Relaxed surfaces of BrSc2C7Zr10Ga4 (R-3m)

Miller indices refer to the conventional cell with roughly a = 3.4 Å, c = 120.7 Å. A slab's termination, or an adsorbate's site, needn't be the most stable one. Unless it was free, the lattice is the bulk crystal's, which may come from another functional.

A (0001) slab (2 Br, 14 C, 8 Ga, 4 Sc and 20 Zr atoms), relaxed in r2SCAN:
48
Lattice="3.3559 0 0 0 5.8126 0 0 0 55.2236" pbc="T T F"
Br 0 5.73 7.637
Sc 1.678 0.921 9.66
Sc 0 3.927 9.717
C 0 1.943 10.725
C 1.678 4.844 10.785
Zr 0 0.008 12.208
Zr 1.678 2.901 12.182
C 1.678 0.972 13.589
C 0 3.876 13.588
Zr 0 1.943 14.784
Zr 1.678 4.845 14.789
Ga 0 0.001 17.052
Ga 1.678 2.903 17.052
Zr 0 1.937 19.305
Zr 1.678 4.843 19.304
C 1.678 0.968 20.569
C 0 3.874 20.568
Zr 1.678 2.905 21.828
Zr 0 5.811 21.827
Ga 0 1.937 24.09
Ga 1.678 4.844 24.09
Zr 0 -0.001 26.353
Zr 1.678 2.906 26.352
C 1.678 0.969 27.612
C 0 3.875 27.612
Zr 0 1.938 28.871
Zr 1.678 4.844 28.871
Ga 0 0 31.133
Ga 1.678 2.906 31.133
Zr 0 1.939 33.397
Zr 1.678 4.845 33.396
C 1.678 0.97 34.655
C 0 3.876 34.655
Zr 0 0 35.918
Zr 1.678 2.907 35.92
Ga 0 1.936 38.172
Ga 1.678 4.847 38.172
Zr 1.678 2.905 40.435
Zr 0 5.807 40.44
C 1.678 0.965 41.635
C 0 3.874 41.636
Zr 0 1.929 43.016
Zr 1.678 4.849 43.042
C 1.678 2.906 44.439
C 0 5.808 44.498
Sc 0 3.823 45.506
Sc 1.678 1.017 45.564
Br 0 2.02 47.587

A (01-18) slab (4 Br, 28 C, 16 Ga, 8 Sc and 40 Zr atoms), relaxed in r2SCAN with the first 60 atoms held:
96
Lattice="3.3559 0 0 0 40.9634 0 0 0 31.3638" pbc="T T F"
Sc 1.678 37.526 11.937
Zr 1.678 17.962 12.114
Zr 0 3.506 12.288
Ga 0 15.556 12.637
C 0 26.301 12.734
C 0 36.304 12.689
C 1.678 11.913 12.922
C 1.678 1.91 12.968
Ga 1.678 22.658 13.019
Ga 0 8.276 13.208
Zr 1.678 34.709 13.368
Zr 0 20.252 13.542
Sc 0 0.688 13.719
Zr 1.678 5.866 13.73
Zr 1.678 27.358 13.924
Zr 0 12.966 14.111
C 0 33.155 14.055
C 1.678 18.832 14.255
Br 1.678 39.314 14.255
Zr 0 24.698 14.399
C 0 4.509 14.455
Zr 1.678 10.307 14.585
Zr 1.678 31.798 14.78
Sc 0 36.976 14.791
Zr 0 17.412 14.968
Zr 1.678 2.956 15.142
Ga 0 29.389 15.302
Ga 1.678 15.007 15.491
C 1.678 35.754 15.542
C 1.678 25.751 15.588
C 0 1.36 15.821
C 0 11.363 15.776
Ga 0 22.108 15.873
Ga 1.678 7.726 16.061
Zr 0 34.159 16.221
Zr 1.678 19.702 16.396
Sc 1.678 0.138 16.573
Zr 0 5.316 16.584
Zr 0 26.808 16.778
C 1.678 32.605 16.909
Zr 1.678 12.417 16.965
C 0 18.282 17.109
Br 0 38.764 17.109
C 1.678 3.959 17.309
Zr 1.678 24.148 17.252
Zr 0 9.757 17.439
Zr 0 31.248 17.634
Sc 1.678 36.427 17.645
Zr 1.678 16.863 17.822
Zr 0 2.406 17.996
Ga 1.678 28.839 18.156
Ga 0 14.457 18.345
C 0 25.201 18.442
C 0 35.204 18.396
C 1.678 10.813 18.629
C 1.678 0.81 18.675
Ga 1.678 21.558 18.727
Zr 1.678 33.609 19.075
Zr 0 19.152 19.25
Sc 0 40.552 19.426
Zr 1.678 6.931 8.195
Ga 0 9.185 8.581
C 0 5.586 8.731
Zr 1.678 11.395 9.056
Zr 1.678 4.074 9.56
C 0 2.543 10.124
C 0 12.523 10.069
Ga 1.678 8.778 10.621
Sc 1.678 1.27 10.781
Zr 1.678 20.756 10.793
Zr 0 6.451 10.904
Ga 0 23.059 10.882
Br 0 39.693 10.861
Zr 1.678 13.514 11.297
C 0 19.342 11.362
C 1.678 5.036 11.603
Zr 0 10.84 11.749
Zr 1.678 25.23 11.662
Zr 1.678 26.274 19.615
Zr 0 11.884 19.702
C 0 32.078 19.761
C 1.678 17.772 20.001
Zr 0 23.601 20.067
Ga 1.678 14.056 20.482
Zr 1.678 30.664 20.46
Br 1.678 38.385 20.503
Zr 0 16.358 20.571
Sc 0 35.845 20.583
Ga 0 28.337 20.743
C 1.678 34.571 21.24
C 1.678 24.591 21.295
Zr 0 33.04 21.804
Zr 0 25.719 22.308
C 1.678 31.529 22.633
Ga 1.678 27.929 22.783
Zr 0 30.184 23.169

A (0 1 -1 11) slab (4 Br, 28 C, 16 Ga, 8 Sc and 40 Zr atoms), relaxed in r2SCAN with the first 53 atoms held:
96
Lattice="3.3559 0 0 1.6779 41.6113 0 0 0 29.7753" pbc="T T F"
Zr 3.356 10.417 11.823
Zr 3.356 3.045 11.875
C 3.356 18.945 12.078
Zr 3.356 27.473 12.333
Zr 3.356 34.845 12.282
C 1.678 1.407 12.443
Zr 1.678 24.787 12.624
Zr 1.678 17.48 12.692
C 1.678 33.248 12.861
Ga 3.356 15.044 13.049
Sc 3.356 0.136 13.108
Ga 3.356 7.741 13.119
C 1.678 11.389 13.083
Zr 1.678 5.301 13.475
Zr 3.356 31.845 13.491
Br 3.356 39.378 13.483
Ga 1.678 29.405 13.847
Ga 1.678 22.102 13.917
C 3.356 25.756 13.883
Sc 1.678 37.01 13.858
C 3.356 3.898 14.105
Zr 3.356 12.359 14.342
Zr 3.356 19.666 14.274
C 3.356 35.739 14.523
Zr 1.678 9.672 14.633
Zr 1.678 2.301 14.684
C 1.678 18.201 14.888
Zr 1.678 26.729 15.143
Zr 1.678 34.101 15.091
C 3.356 0.662 15.252
Zr 3.356 24.043 15.433
Zr 3.356 16.735 15.502
C 3.356 32.504 15.67
Ga 1.678 6.997 15.928
C 3.356 10.645 15.892
Ga 1.678 14.299 15.858
Sc 3.356 41.003 15.918
Zr 3.356 4.557 16.284
Zr 1.678 31.1 16.301
Br 1.678 38.634 16.292
Ga 3.356 21.358 16.726
C 1.678 25.012 16.692
Ga 3.356 28.66 16.657
Sc 3.356 36.265 16.667
C 1.678 3.153 16.914
Zr 1.678 18.922 17.083
Zr 1.678 11.614 17.151
C 1.678 34.995 17.332
Zr 3.356 8.928 17.442
Zr 3.356 1.556 17.493
C 3.356 17.456 17.697
Zr 3.356 33.356 17.901
Zr 3.356 25.985 17.952
Zr 1.678 6.746 8.03
C 3.356 5.368 8.469
Ga 3.356 8.973 8.573
Zr 1.678 3.8 9.193
Zr 1.678 11.153 9.19
C 3.356 2.239 9.651
Zr 3.356 25.439 10.088
Sc 1.678 0.917 10.22
Br 1.678 40.032 10.156
C 3.356 12.213 10.273
Ga 1.678 8.424 10.577
Zr 3.356 6.082 10.696
C 1.678 26.526 11.002
Sc 3.356 37.751 11.095
C 1.678 4.619 11.297
Ga 3.356 22.726 11.343
Zr 1.678 13.111 11.573
Zr 1.678 20.379 11.574
C 1.678 36.505 11.641
C 3.356 41.507 18.134
Ga 3.356 13.64 18.323
Zr 1.678 15.981 18.294
Zr 1.678 23.315 18.293
C 1.678 31.786 18.479
C 1.678 9.841 18.722
Sc 1.678 40.262 18.681
Zr 3.356 30.328 19.09
Ga 1.678 27.983 19.221
Ga 1.678 20.629 19.281
C 3.356 24.313 19.539
Sc 1.678 35.496 19.549
Br 3.356 37.988 19.621
Zr 3.356 10.925 19.787
Zr 3.356 18.186 19.856
C 3.356 34.177 20.12
Ga 1.678 13.124 20.329
C 1.678 16.776 20.528
Zr 1.678 25.314 20.639
Zr 1.678 32.62 20.581
Zr 3.356 15.303 20.932
Ga 3.356 27.484 21.249
C 3.356 31.066 21.313
Zr 1.678 29.694 21.769

A (1 0 -1 10) slab (4 Br, 28 C, 16 Ga, 8 Sc and 40 Zr atoms), relaxed in r2SCAN with the first 58 atoms held:
96
Lattice="3.3559 0 0 0 41.3738 0 0 0 30.6533" pbc="T T F"
Zr 0 8.299 12.092
Zr 0 32.731 12.187
Zr 0 15.606 12.325
C 0 24.135 12.264
Sc 1.678 35.385 12.544
Sc 0 39.877 12.458
C 1.678 9.753 12.738
Zr 1.678 18.282 12.677
Zr 1.678 1.157 12.816
Zr 1.678 25.589 12.91
Zr 0 3.902 13.151
Ga 0 28.008 13.324
Zr 0 11.205 13.385
C 1.678 31.601 13.455
C 0 34.583 13.733
Ga 1.678 13.633 13.797
C 0 17.284 13.914
Br 1.678 37.971 13.914
Ga 1.678 20.936 14.031
C 0 41.359 14.094
C 1.678 2.967 14.373
Zr 0 23.364 14.443
Ga 0 6.56 14.504
Zr 0 30.666 14.677
Zr 1.678 8.979 14.918
Zr 1.678 33.412 15.012
C 1.678 24.815 15.089
Zr 1.678 16.287 15.151
Sc 1.678 40.558 15.284
Sc 0 36.065 15.369
Zr 0 18.962 15.503
Zr 0 1.838 15.641
C 0 10.434 15.564
Zr 0 26.27 15.736
Zr 1.678 4.583 15.976
Ga 1.678 28.689 16.15
Zr 1.678 11.885 16.211
C 0 32.282 16.281
Ga 0 14.313 16.622
C 1.678 35.264 16.559
C 1.678 17.965 16.739
Br 0 38.652 16.739
C 1.678 0.666 16.92
Ga 0 21.616 16.856
C 0 3.648 17.198
Ga 1.678 7.241 17.329
Zr 1.678 24.045 17.268
Zr 1.678 31.347 17.502
Zr 0 9.66 17.743
Zr 0 34.092 17.838
C 0 25.496 17.915
Zr 0 16.967 17.976
Sc 0 41.238 18.109
Sc 1.678 36.746 18.195
Zr 1.678 19.643 18.328
C 1.678 11.114 18.389
Zr 1.678 2.518 18.467
Zr 1.678 26.95 18.561
Zr 0 2.631 7.787
C 1.678 1.619 8.679
Ga 0 5.319 9.039
Zr 1.678 7.667 9.355
Sc 0 34.554 9.755
C 0 9.082 9.897
Zr 0 0.534 10.136
Zr 0 17.72 10.114
Zr 1.678 3.269 10.368
Zr 1.678 10.52 10.599
Br 0 36.996 10.789
C 1.678 33.8 10.865
C 1.678 16.669 11.015
Ga 0 12.961 11.21
C 1.678 40.776 11.272
Ga 0 20.376 11.431
C 0 2.265 11.573
Ga 1.678 5.867 11.612
Zr 1.678 22.715 11.722
Zr 0 12.534 18.931
Ga 0 29.382 19.041
C 1.678 32.984 19.081
Ga 1.678 14.873 19.222
Ga 1.678 22.288 19.444
C 0 35.847 19.381
C 0 18.581 19.638
C 0 1.449 19.789
Br 1.678 39.627 19.864
Zr 0 24.729 20.054
Zr 0 31.98 20.286
Zr 1.678 17.529 20.539
Zr 1.678 34.716 20.517
C 1.678 26.167 20.756
Sc 1.678 0.696 20.898
Zr 0 27.582 21.298
Ga 1.678 29.93 21.614
C 0 33.631 21.974
Zr 1.678 32.618 22.866

A (10-17) slab (4 Br, 28 C, 16 Ga, 8 Sc and 40 Zr atoms), relaxed in r2SCAN with the first 43 atoms held:
96
Lattice="3.3559 0 0 -1.6779 40.7912 0 0 0 28.4999" pbc="T T F"
Zr 0 10.35 11.81
Ga 0 22.339 11.754
C 0 33.019 11.918
Zr 1.678 3.175 12.037
Zr 1.678 24.733 12.333
C 1.678 35.974 12.402
Zr 0 17.624 12.549
Zr 0 5.891 12.562
C 1.678 11.756 12.556
Br 0 39.342 12.817
Zr 1.678 20.268 13.085
C 0 26.136 13.079
Zr 1.678 32.002 13.072
C 0 1.918 13.232
Zr 0 13.159 13.301
Zr 0 34.717 13.597
C 1.678 4.873 13.716
Zr 1.678 27.542 13.824
Ga 1.678 15.553 13.88
Ga 0 8.449 14.096
Sc 1.678 37.34 14.137
C 0 19.188 14.25
Sc 1.678 1.036 14.363
Ga 0 29.927 14.404
Ga 1.678 22.822 14.62
Zr 1.678 10.833 14.676
C 1.678 33.502 14.784
Zr 0 3.658 14.903
Zr 0 25.216 15.198
C 0 36.457 15.268
Zr 1.678 6.374 15.428
C 0 12.239 15.421
Zr 1.678 18.107 15.415
Br 1.678 39.825 15.683
C 1.678 26.619 15.944
Zr 0 32.485 15.938
Zr 0 20.752 15.951
C 1.678 2.401 16.098
Zr 1.678 13.642 16.167
Zr 1.678 35.2 16.463
C 0 5.356 16.582
Ga 0 16.036 16.746
Zr 0 28.025 16.69
C 0 1.052 7.81
Sc 1.678 0.047 8.379
Zr 1.678 9.995 9.092
Zr 0 2.528 9.264
C 1.678 32.442 9.428
Ga 0 7.776 9.451
Zr 0 24.335 9.58
Br 1.678 38.614 9.629
C 0 11.389 9.665
Ga 1.678 22.029 9.696
Zr 1.678 5.531 9.825
Zr 1.678 17.082 9.843
Zr 0 19.735 10.245
C 1.678 25.717 10.182
Zr 0 31.446 10.164
C 1.678 1.431 10.37
Zr 1.678 12.736 10.494
C 0 4.402 10.789
Zr 1.678 34.09 10.756
Zr 0 27.085 11.007
Ga 0 15.101 11.154
Sc 0 36.878 11.253
C 1.678 18.663 11.39
Sc 0 0.498 11.47
Ga 1.678 8.028 11.501
Ga 1.678 29.443 11.683
Ga 1.678 8.929 16.815
Ga 1.678 30.347 16.994
Sc 0 37.877 17.03
C 1.678 19.7 17.115
Sc 0 1.497 17.247
Ga 0 23.298 17.296
Zr 0 11.282 17.487
Zr 1.678 4.284 17.745
C 0 33.974 17.711
Zr 1.678 25.649 18.004
C 1.678 36.944 18.129
Zr 0 6.928 18.335
C 1.678 12.639 18.319
Zr 0 18.659 18.367
Zr 1.678 32.845 18.675
Ga 1.678 16.291 18.766
Zr 1.678 21.327 18.83
C 0 26.99 18.837
Zr 0 14.012 18.925
Br 0 40.554 18.871
Ga 0 30.6 19.04
C 1.678 5.932 19.072
Zr 0 35.849 19.236
Zr 1.678 28.383 19.41
C 0 20.331 19.592
Sc 1.678 38.33 20.12
C 0 37.325 20.689
